Relaxed surfaces of SnLi2Rh3 (P-3m1)

Miller indices refer to the conventional cell with roughly a = 4.3 Å, c = 5.3 Å. A slab's termination, or an adsorbate's site, needn't be the most stable one. Unless it was free, the lattice is the bulk crystal's, which may come from another functional.

A (11-20) slab (8 Li, 12 Rh and 4 Sn atoms), relaxed in RPBE:
24
Lattice="5.3428 0 0 0 7.5592 0 0 0 20.8864" pbc="T T F"
Sn 0 0 7.026
Li 1.92 2.487 6.962
Li 3.423 5.072 6.962
Rh 4.591 2.562 7.306
Rh 0.752 4.997 7.306
Rh 2.671 0 7.399
Rh 0.974 1.261 9.257
Rh 2.671 3.78 9.251
Rh 4.368 6.298 9.257
Li 3.574 1.309 9.423
Li 1.769 6.25 9.423
Sn 0 3.78 9.51
Sn 0 0 11.376
Li 1.769 2.471 11.464
Li 3.574 5.088 11.464
Rh 2.671 0 11.636
Rh 4.368 2.519 11.629
Rh 0.974 5.04 11.629
Rh 2.671 3.78 13.487
Rh 0.752 1.218 13.58
Rh 4.591 6.342 13.58
Li 3.423 1.292 13.925
Sn 0 3.78 13.861
Li 1.92 6.267 13.925

A (11-20) slab with H added as an adsorbate (1 H, 8 Li, 12 Rh and 4 Sn atoms), relaxed in RPBE with the first 12 atoms held:
25
Lattice="5.3428 0 0 0 7.5592 0 0 0 20.8864" pbc="T T F"
Li 1.92 2.487 5.712
Li 3.423 5.072 5.712
Sn 0 0 5.776
Rh 2.671 0 6.149
Rh 4.591 2.562 6.056
Rh 0.752 4.997 6.056
Rh 0.974 1.261 8.007
Rh 2.671 3.78 8.001
Rh 4.368 6.298 8.007
Li 3.574 1.309 8.173
Li 1.769 6.25 8.173
Sn 0 3.78 8.26
Li 1.786 2.484 10.164
Li 3.558 5.071 10.169
Sn 0.003 7.558 10.166
Rh 4.369 2.515 10.379
Rh 0.974 5.041 10.38
Rh 2.674 7.558 10.38
Rh 2.66 3.771 12.215
Rh 0.863 1.275 12.356
Rh 4.479 6.298 12.357
Sn 5.33 3.783 12.599
Li 3.552 1.263 12.727
Li 1.793 6.295 12.724
H 5.334 0.012 13.22

A (11-20) slab with H added as an adsorbate (1 H, 8 Li, 12 Rh and 4 Sn atoms), relaxed in RPBE with the first 12 atoms held:
25
Lattice="5.3428 0 0 0 7.5592 0 0 0 20.8864" pbc="T T F"
Li 1.92 2.487 5.712
Li 3.423 5.072 5.712
Sn 0 0 5.776
Rh 2.671 0 6.149
Rh 4.591 2.562 6.056
Rh 0.752 4.997 6.056
Rh 0.974 1.261 8.007
Rh 2.671 3.78 8.001
Rh 4.368 6.298 8.007
Li 3.574 1.309 8.173
Li 1.769 6.25 8.173
Sn 0 3.78 8.26
Sn 5.308 7.55 10.132
Li 1.797 2.519 10.226
Li 3.564 5.088 10.228
Rh 2.644 0.033 10.379
Rh 4.391 2.519 10.383
Rh 0.971 5.062 10.366
Rh 0.791 1.201 12.295
Rh 2.754 3.878 12.357
Rh 4.532 6.32 12.388
Sn 0.101 3.755 12.583
Li 3.459 1.307 12.698
Li 1.837 6.33 12.654
H 3.312 5.325 13.182

A (11-20) slab with H added as an adsorbate (1 H, 8 Li, 12 Rh and 4 Sn atoms), relaxed in RPBE with the first 12 atoms held:
25
Lattice="5.3428 0 0 0 7.5592 0 0 0 20.8864" pbc="T T F"
Li 1.92 2.487 5.712
Li 3.423 5.072 5.712
Sn 0 0 5.776
Rh 2.671 0 6.149
Rh 4.591 2.562 6.056
Rh 0.752 4.997 6.056
Rh 0.974 1.261 8.007
Rh 2.671 3.78 8.001
Rh 4.368 6.298 8.007
Li 3.574 1.309 8.173
Li 1.769 6.25 8.173
Sn 0 3.78 8.26
Li 1.762 2.474 10.141
Sn 0.004 0.009 10.153
Li 3.54 5.074 10.204
Rh 2.663 0.009 10.354
Rh 4.348 2.52 10.381
Rh 0.937 5.05 10.431
Rh 2.535 3.696 12.201
Rh 0.847 1.384 12.274
Rh 4.4 6.363 12.326
Sn 5.184 3.838 12.616
Li 3.539 1.235 12.757
Li 1.818 6.316 12.762
H 3.471 7.039 13.508

A (11-20) slab with OH added as an adsorbate (1 H, 8 Li, 1 O, 12 Rh and 4 Sn atoms), relaxed in RPBE with the first 12 atoms held:
26
Lattice="5.3428 0 0 0 7.5592 0 0 0 20.8864" pbc="T T F"
Li 1.92 2.487 5.712
Li 3.423 5.072 5.712
Sn 0 0 5.776
Rh 2.671 0 6.149
Rh 4.591 2.562 6.056
Rh 0.752 4.997 6.056
Rh 0.974 1.261 8.007
Rh 2.671 3.78 8.001
Rh 4.368 6.298 8.007
Li 3.574 1.309 8.173
Li 1.769 6.25 8.173
Sn 0 3.78 8.26
Sn 5.333 0.007 10.15
Li 1.761 2.487 10.119
Li 3.539 5.093 10.221
Rh 2.654 0.026 10.321
Rh 4.349 2.518 10.388
Rh 0.921 5.07 10.433
Rh 0.832 1.409 12.246
Rh 2.53 3.673 12.175
Rh 4.471 6.376 12.343
Sn 5.179 3.857 12.615
Li 1.819 6.329 12.844
Li 3.505 1.246 12.9
O 3.128 7.235 13.83
H 3.443 7.019 14.719

A (11-20) slab with OH added as an adsorbate (1 H, 8 Li, 1 O, 12 Rh and 4 Sn atoms), relaxed in RPBE with the first 12 atoms held:
26
Lattice="5.3428 0 0 0 7.5592 0 0 0 20.8864" pbc="T T F"
Li 1.92 2.487 5.712
Li 3.423 5.072 5.712
Sn 0 0 5.776
Rh 2.671 0 6.149
Rh 4.591 2.562 6.056
Rh 0.752 4.997 6.056
Rh 0.974 1.261 8.007
Rh 2.671 3.78 8.001
Rh 4.368 6.298 8.007
Li 3.574 1.309 8.173
Li 1.769 6.25 8.173
Sn 0 3.78 8.26
Sn 0 0 10.211
Rh 2.671 0 10.229
Li 1.819 2.501 10.158
Li 3.524 5.058 10.158
Rh 4.435 2.507 10.406
Rh 0.908 5.053 10.406
Rh 2.671 3.78 12.207
Rh 1.052 1.33 12.3
Rh 4.29 6.229 12.3
Sn 0 3.78 12.61
Li 3.711 1.289 12.714
Li 1.632 6.27 12.714
O 2.671 0 13.543
H 2.671 0 14.514
